Relaxed structures: In0.4375Ga0.5625As/In0.3125Al0.375Ga0.3125As on In0.25Ga0.75As(001)

Each layer is strained to the substrate's lattice, and an alloy is one quasirandom cell.

Bulk In0.3125Al0.375Ga0.3125As, strained in its (001) plane (6 Al, 16 As, 5 Ga and 5 In atoms), relaxed in r2SCAN+rVV10:
32
Lattice="8.1459 0 0 0 8.1459 0 0 0 11.6467" pbc="T T T"
Al 0.027 0 0.728
Ga 0.028 4.073 0.728
Ga 4.042 4.073 0.729
Ga 4.041 8.145 0.73
As 6.12 4.161 2.077
As 6.111 8.056 2.052
As 2.03 0.013 2.159
As 2.021 4.063 2.182
Al 2.019 2.022 3.562
In 6.133 2.022 3.567
Al 2.02 6.126 3.563
Ga 6.125 6.125 3.554
As 4.074 6.11 4.916
As 3.967 2.038 4.982
As 0.001 6.207 5.005
As 0.115 1.938 5.074
In 0.036 4.079 6.547
In 4.04 4.082 6.551
Al 0.031 8.144 6.552
In 4.04 8.139 6.556
As 6.204 0.096 8.008
As 6.11 3.977 8.097
As 1.936 8.132 8.119
As 2.038 4.081 8.211
Al 2.021 2.018 9.54
Ga 6.124 2.018 9.541
Al 2.022 6.124 9.538
In 6.124 6.13 9.539
As 4.071 2.021 10.947
As 0.002 2.033 10.969
As 0.108 6.113 11.026
As 3.969 6.12 11.001

A superlattice of the two layers (9 Al, 48 As, 23 Ga and 16 In atoms), relaxed in r2SCAN:
96
Lattice="8.1459 0 0 0 8.1459 0 0 0 35.2322" pbc="T T T"
Ga 4.075 4.112 0.722
In 8.132 4.12 0.732
In 8.132 8.094 0.736
Ga 4.074 8.103 0.76
As 5.996 4.077 2.244
As 2.138 4.18 2.198
As 2.119 8.034 2.233
As 6.016 8.143 2.279
In 2.079 2.051 3.701
Ga 6.048 2.056 3.674
Ga 2.088 6.089 3.701
Ga 6.057 6.092 3.667
As 8.135 6.026 5.015
As 8.025 2.129 5.118
As 4.085 6.107 5.148
As 4.18 2.032 5.25
Ga 4.103 4.103 6.585
Ga 8.097 4.112 6.565
Ga 4.114 8.11 6.593
In 8.104 8.116 6.591
As 2.037 4.076 7.916
As 2.145 0.004 8.012
As 6.088 4.175 8.039
As 5.997 8.044 8.136
In 2.11 2.066 9.592
In 6.051 2.061 9.598
In 2.096 6.085 9.589
Ga 6.048 6.085 9.589
As 8.038 6.107 10.98
As 0.007 2.037 11.099
As 4.181 6.086 11.202
As 4.083 2.051 11.322
In 8.102 4.11 12.641
In 8.102 8.106 12.639
Ga 4.118 4.103 12.685
Ga 4.116 8.109 12.66
As 2.122 4.177 14.089
As 2.128 8.039 14.084
As 6.017 0.002 14.226
As 6.023 4.072 14.232
In 2.068 2.037 15.58
Ga 6.065 2.04 15.642
Ga 2.077 6.105 15.572
Ga 6.072 6.107 15.623
As 0.023 6.115 16.953
As 4.053 6.102 17.045
As 8.061 2.039 17.075
As 4.146 2.045 17.162
Ga 0.003 4.118 18.418
Al 0.003 8.111 18.411
Ga 4.07 4.113 18.508
Ga 4.07 8.108 18.475
As 6.143 4.186 19.848
As 6.13 8.031 19.808
As 2.001 4.087 19.891
As 2.016 8.134 19.853
Al 2.012 2.019 21.261
In 6.146 2.019 21.306
Al 2.013 6.129 21.305
Ga 6.139 6.128 21.338
As 3.958 2.038 22.704
As 4.066 6.113 22.672
As 0.13 1.936 22.813
As 0.016 6.209 22.777
Al 0.039 0.005 24.31
In 4.035 0.003 24.312
In 0.043 4.072 24.304
In 4.034 4.074 24.307
As 6.21 0.099 25.765
As 6.114 3.976 25.86
As 1.932 8.134 25.887
As 2.036 4.08 25.982
Al 2.015 2.016 27.313
Ga 6.136 2.016 27.314
Al 2.015 6.127 27.316
In 6.14 6.133 27.312
As 4.071 2.012 28.698
As 0.009 2.029 28.77
As 0.115 6.116 28.839
As 3.972 6.131 28.762
Ga 4.044 4.066 30.11
Al 0.037 0.006 30.206
Ga 4.042 0.006 30.151
Ga 0.037 4.066 30.197
As 6.078 4.144 31.492
As 6.087 8.07 31.501
As 2.066 0.025 31.634
As 2.08 4.048 31.622
In 6.06 2.035 33.031
Al 2.079 6.109 33.006
Ga 6.058 6.108 32.962
Al 2.089 2.036 33.062
As 8.124 6.106 34.284
As 0.094 2.035 34.438
As 4.089 6.114 34.48
As 3.985 2.027 34.629
